Relaxed structures: P63mc ZnO(0001)A on P-3m1 Ho2O2Se(0001)

4 cells of ZnO(0001)A on 3 of Ho2O2Se(0001), with [2-1-10] along [1-100]; the film is strained by +1.5% and +1.5% in the plane and −1.6% along its normal. The learned potential PET-MAD placed the film on the substrate, for up to three pairs of terminations. DFT then relaxed up to 6 Å on each side of the interface, with the rest of the substrate held and the rest of the film rigid, and the same atoms of each slab alone.

The interface (18 Ho, 54 O, 9 Se and 36 Zn atoms), relaxed in r2SCAN+rVV10:
117
Lattice="0 6.5639 0 -5.6845 -3.282 0 0 0 56" pbc="T T F"
O -1.895 -1.094 7.046
O -3.79 2.188 7.046
O 0 2.188 7.046
Ho -3.791 -2.189 7.622
Ho -1.896 1.093 7.622
Ho -0.001 4.375 7.622
Se -3.79 0.002 9.621
Se -0.001 0.002 9.621
Se -1.895 3.284 9.621
Ho -1.899 -1.095 11.621
Ho -3.794 2.187 11.621
Ho -0.004 2.187 11.621
O -3.79 -2.188 12.203
O -1.895 1.094 12.203
O 0 4.376 12.203
O -1.895 -1.094 13.894
O -3.79 2.188 13.894
O 0 2.188 13.894
Ho -3.79 -2.188 14.456
Ho -1.895 1.094 14.456
Ho 0 4.376 14.456
Se -3.79 0 16.421
Se 0 0 16.421
Se -1.895 3.282 16.421
Ho -1.895 -1.094 18.385
Ho -3.79 2.188 18.385
Ho 0 2.188 18.385
O -3.79 -2.188 18.947
O -1.895 1.094 18.947
O 0 4.376 18.947
O -1.895 -1.094 20.638
O -3.79 2.188 20.638
O 0 2.188 20.638
Ho -1.884 1.101 21.202
Ho -3.791 4.363 21.202
Ho -0.012 4.383 21.203
Se -3.788 -0.002 23.075
Se -5.682 3.282 23.219
Se -1.894 3.279 23.23
Ho -5.507 -1.007 25.188
Ho -2.057 -0.993 25.187
Ho -3.794 1.987 25.189
O -1.533 1.265 25.96
O -3.812 3.973 25.96
O -0.329 4.593 25.96
O -3.786 -0.005 26.111
Zn -1.147 1.506 27.905
Zn -3.801 3.515 27.905
Zn -0.735 4.81 27.905
Zn -3.789 -0.005 28.032
O -3.005 1.761 28.518
O -0.026 3.073 28.518
O -5.684 3.277 28.498
O -2.652 4.997 28.52
Zn -2.891 1.677 30.494
Zn -0.013 3.214 30.494
Zn -2.784 4.938 30.495
Zn -0.001 6.558 30.473
O -3.791 -0.006 31.054
O -0.995 1.603 31.071
O -3.795 3.333 31.071
O -0.897 4.893 31.071
Zn -3.79 -0.006 33.044
Zn -0.948 1.635 33.044
Zn -3.79 3.276 33.044
Zn -0.948 4.917 33.044
O -2.844 1.635 33.619
O -0.001 3.276 33.619
O -2.844 4.917 33.619
O -0.001 6.558 33.619
Zn -2.843 1.635 35.604
Zn -0.001 3.276 35.604
Zn -2.843 4.917 35.604
Zn -0.001 6.558 35.604
O -3.79 -0.006 36.178
O -0.947 1.635 36.178
O -3.79 3.276 36.178
O -0.947 4.917 36.178
Zn -3.79 -0.006 38.163
Zn -0.948 1.635 38.163
Zn -3.79 3.276 38.163
Zn -0.948 4.917 38.163
O -2.844 1.635 38.737
O -0.001 3.276 38.737
O -2.844 4.917 38.737
O -0.001 6.558 38.737
Zn -2.843 1.635 40.723
Zn -0.001 3.276 40.723
Zn -2.843 4.917 40.723
Zn -0.001 6.558 40.723
O -3.79 -0.006 41.296
O -0.947 1.635 41.296
O -3.79 3.276 41.296
O -0.947 4.917 41.296
Zn -3.79 -0.006 43.281
Zn -0.948 1.635 43.281
Zn -3.79 3.276 43.281
Zn -0.948 4.917 43.281
O -2.844 1.635 43.856
O -0.001 3.276 43.856
O -2.844 4.917 43.856
O -0.001 6.558 43.856
Zn -2.856 1.655 45.832
Zn -5.661 3.276 45.833
Zn -0.003 3.273 45.83
Zn -2.856 4.895 45.831
O -3.804 -0.006 46.426
O -0.943 1.646 46.43
O -3.79 3.277 46.388
O -0.941 4.906 46.427
Zn -3.492 -0.006 48.365
Zn -1.099 1.377 48.371
Zn -3.789 3.279 48.44
Zn -1.096 5.175 48.366
O -2.862 1.667 48.902
O -5.651 3.278 48.9
O -2.858 4.889 48.904

The strained slab of P63mc ZnO(0001)A alone (36 O and 36 Zn atoms), relaxed in r2SCAN+rVV10:
72
Lattice="0 6.5639 0 -5.6845 -3.282 0 0 0 35.84" pbc="T T F"
O -4.745 1.637 6.835
Zn -3.893 0.162 7.862
Zn -3.892 3.112 7.862
Zn -0.764 4.919 7.862
O -2.85 -1.645 8.252
Zn -0.955 1.637 8.496
O -0.026 0.029 8.704
O -2.81 1.637 8.705
O -0.027 3.244 8.704
Zn -2.849 4.916 10.322
Zn -5.674 0.023 10.661
Zn -2.884 1.634 10.661
Zn -5.674 3.245 10.661
O -3.769 -0.055 11.149
O -3.769 3.323 11.149
O -1.009 4.916 11.149
O -0.954 1.634 11.176
Zn -3.796 -0.01 13.133
Zn -0.954 1.631 13.133
Zn -3.796 3.272 13.133
Zn -0.954 4.912 13.133
O -2.849 1.631 13.708
O -0.007 3.272 13.708
O -2.849 4.913 13.708
O -0.007 6.554 13.708
Zn -2.848 1.63 15.693
Zn -0.006 3.271 15.693
Zn -2.848 4.912 15.693
Zn -0.006 6.553 15.693
O -3.795 -0.011 16.267
O -0.953 1.63 16.267
O -3.795 3.271 16.267
O -0.953 4.912 16.267
Zn -3.796 -0.01 18.252
Zn -0.954 1.631 18.252
Zn -3.796 3.272 18.252
Zn -0.954 4.912 18.252
O -2.849 1.631 18.826
O -0.007 3.272 18.826
O -2.849 4.913 18.826
O -0.007 6.554 18.826
Zn -2.848 1.63 20.811
Zn -0.006 3.271 20.811
Zn -2.848 4.912 20.811
Zn -0.006 6.553 20.811
O -3.795 -0.011 21.385
O -0.953 1.63 21.385
O -3.795 3.271 21.385
O -0.953 4.912 21.385
Zn -3.796 -0.01 23.37
Zn -0.954 1.631 23.37
Zn -3.796 3.272 23.37
Zn -0.954 4.912 23.37
O -2.849 1.631 23.945
O -0.007 3.272 23.945
O -2.849 4.913 23.945
O -0.007 6.554 23.945
Zn -2.861 1.651 25.921
Zn -5.667 3.271 25.922
Zn -0.009 3.269 25.919
Zn -2.861 4.891 25.92
O -3.81 -0.01 26.514
O -0.948 1.641 26.519
O -3.795 3.272 26.477
O -0.947 4.901 26.515
Zn -3.498 -0.01 28.454
Zn -1.104 1.373 28.46
Zn -3.795 3.274 28.529
Zn -1.101 5.171 28.454
O -2.868 1.662 28.991
O -5.657 3.274 28.989
O -2.864 4.884 28.993

The interface (18 Ho, 54 O, 9 Se and 36 Zn atoms), relaxed in r2SCAN+rVV10:
117
Lattice="0 6.5639 0 -5.6845 -3.282 0 0 0 56" pbc="T T F"
O -1.895 -1.094 6.712
O -3.79 2.188 6.712
O 0 2.188 6.712
Ho -3.791 -2.189 7.287
Ho -1.896 1.093 7.287
Ho -0.001 4.375 7.287
Se -3.79 0.002 9.287
Se -0.001 0.002 9.287
Se -1.895 3.284 9.287
Ho -1.899 -1.095 11.287
Ho -3.794 2.187 11.287
Ho -0.004 2.187 11.287
O -3.79 -2.188 11.868
O -1.895 1.094 11.868
O 0 4.376 11.868
O -1.895 -1.094 13.56
O -3.79 2.188 13.56
O 0 2.188 13.56
Ho -3.79 -2.188 14.121
Ho -1.895 1.094 14.121
Ho 0 4.376 14.121
Se -3.79 0 16.086
Se 0 0 16.086
Se -1.895 3.282 16.086
Ho -1.895 -1.094 18.051
Ho -3.79 2.188 18.051
Ho 0 2.188 18.051
O -3.79 -2.188 18.612
O -1.895 1.094 18.612
O 0 4.376 18.612
O -1.895 -1.094 20.304
O -3.79 2.188 20.304
O 0 2.188 20.304
Ho -3.79 -2.184 20.871
Ho -1.894 1.093 20.87
Ho -0.003 4.375 20.871
Se -3.784 0.035 22.84
Se -5.648 3.261 22.841
Se -1.923 3.262 22.841
Ho -5.678 -1.096 24.641
Ho -1.888 5.468 24.605
O -3.806 -1.975 25.561
O -1.691 1.003 25.561
O -0.169 4.249 25.561
Ho -3.782 2.187 26.465
Zn -3.772 -1.254 27.396
Zn -1.084 0.616 27.396
Zn -0.808 3.918 27.396
O -3.051 0.526 27.849
O -5.587 2.385 27.849
O -2.709 3.652 27.849
O -5.678 -1.094 27.901
Zn -2.905 0.545 29.826
Zn -5.644 2.25 29.827
Zn -2.798 3.771 29.826
Zn -5.678 -1.093 29.885
O -3.769 -1.147 30.396
O -0.994 0.562 30.396
O -3.782 2.189 30.437
O -0.901 3.868 30.396
Zn -3.782 -1.093 32.389
Zn -0.94 0.548 32.389
Zn -3.782 2.189 32.389
Zn -0.94 3.829 32.389
O -5.678 -1.093 32.963
O -2.835 0.548 32.963
O -5.678 2.189 32.963
O -2.835 3.83 32.963
Zn -5.677 -1.094 34.949
Zn -2.835 0.547 34.949
Zn -5.677 2.188 34.949
Zn -2.835 3.829 34.949
O -3.781 -1.094 35.522
O -0.939 0.547 35.522
O -3.781 2.188 35.522
O -0.939 3.829 35.522
Zn -3.782 -1.093 37.507
Zn -0.94 0.548 37.507
Zn -3.782 2.189 37.507
Zn -0.94 3.829 37.507
O -5.678 -1.093 38.082
O -2.835 0.548 38.082
O -5.678 2.189 38.082
O -2.835 3.83 38.082
Zn -5.677 -1.094 40.067
Zn -2.835 0.547 40.067
Zn -5.677 2.188 40.067
Zn -2.835 3.829 40.067
O -3.781 -1.094 40.641
O -0.939 0.547 40.641
O -3.781 2.188 40.641
O -0.939 3.829 40.641
Zn -3.782 -1.093 42.626
Zn -0.94 0.548 42.626
Zn -3.782 2.189 42.626
Zn -0.94 3.829 42.626
O -5.678 -1.093 43.2
O -2.835 0.548 43.2
O -5.678 2.189 43.2
O -2.835 3.83 43.2
Zn 0 2.174 45.148
Zn -2.868 0.559 45.19
Zn -5.647 2.194 45.183
Zn -2.849 3.787 45.187
O -3.794 -1.123 45.696
O -0.96 0.549 45.698
O -0.928 3.831 45.69
O -3.786 2.174 45.922
Zn -0.878 0.657 47.633
Zn -0.837 3.738 47.64
Zn -3.895 -1.099 47.658
Zn -3.765 2.196 47.975
O -5.659 -1.095 48.246
O -2.767 0.454 48.343
O -2.763 3.917 48.379
O -0.106 5.461 48.408
Zn -1.873 5.451 49.228

The strained slab of P63mc ZnO(0001)A alone (36 O and 36 Zn atoms), relaxed in r2SCAN+rVV10:
72
Lattice="0 6.5639 0 -5.6845 -3.282 0 0 0 35.84" pbc="T T F"
Zn -3.746 -1.091 7.119
Zn -0.951 0.526 7.12
Zn -0.95 3.861 7.12
O -5.672 -1.089 7.328
O -2.806 0.509 7.351
O -2.806 3.874 7.35
O -0.036 5.476 7.351
Zn -2.856 0.593 9.295
Zn -5.621 2.191 9.295
Zn -2.856 3.786 9.293
Zn -5.672 -1.091 9.424
O -3.776 -1.092 9.913
O -0.937 0.548 9.913
O -0.937 3.833 9.913
O -3.778 2.189 9.957
Zn -3.777 -1.094 11.901
Zn -0.935 0.547 11.901
Zn -3.777 2.187 11.901
Zn -0.935 3.829 11.901
O -5.673 -1.094 12.475
O -2.831 0.547 12.475
O -5.673 2.188 12.475
O -2.831 3.829 12.475
Zn -5.672 -1.095 14.46
Zn -2.83 0.546 14.46
Zn -5.672 2.187 14.46
Zn -2.83 3.828 14.46
O -3.777 -1.095 15.034
O -0.935 0.546 15.034
O -3.777 2.187 15.034
O -0.935 3.828 15.034
Zn -3.777 -1.094 17.019
Zn -0.935 0.547 17.019
Zn -3.777 2.187 17.019
Zn -0.935 3.829 17.019
O -5.673 -1.094 17.593
O -2.831 0.547 17.593
O -5.673 2.188 17.593
O -2.831 3.829 17.593
Zn -5.672 -1.095 19.579
Zn -2.83 0.546 19.579
Zn -5.672 2.187 19.579
Zn -2.83 3.828 19.579
O -3.777 -1.095 20.152
O -0.935 0.546 20.152
O -3.777 2.187 20.152
O -0.935 3.828 20.152
Zn -3.777 -1.094 22.137
Zn -0.935 0.547 22.137
Zn -3.777 2.187 22.137
Zn -0.935 3.829 22.137
O -5.673 -1.094 22.712
O -2.831 0.547 22.712
O -5.673 2.188 22.712
O -2.831 3.829 22.712
Zn -5.68 -1.109 24.66
Zn -2.864 0.558 24.702
Zn -5.642 2.193 24.695
Zn -2.845 3.786 24.699
O -3.789 -1.124 25.208
O -0.956 0.548 25.21
O -0.924 3.83 25.202
O -3.781 2.173 25.434
Zn -0.874 0.656 27.145
Zn -3.89 -1.1 27.17
Zn -0.832 3.737 27.152
Zn -3.761 2.195 27.487
O -5.655 -1.096 27.758
O -2.762 0.453 27.855
O -2.759 3.916 27.891
O -0.101 5.46 27.919
Zn -1.869 5.45 28.74
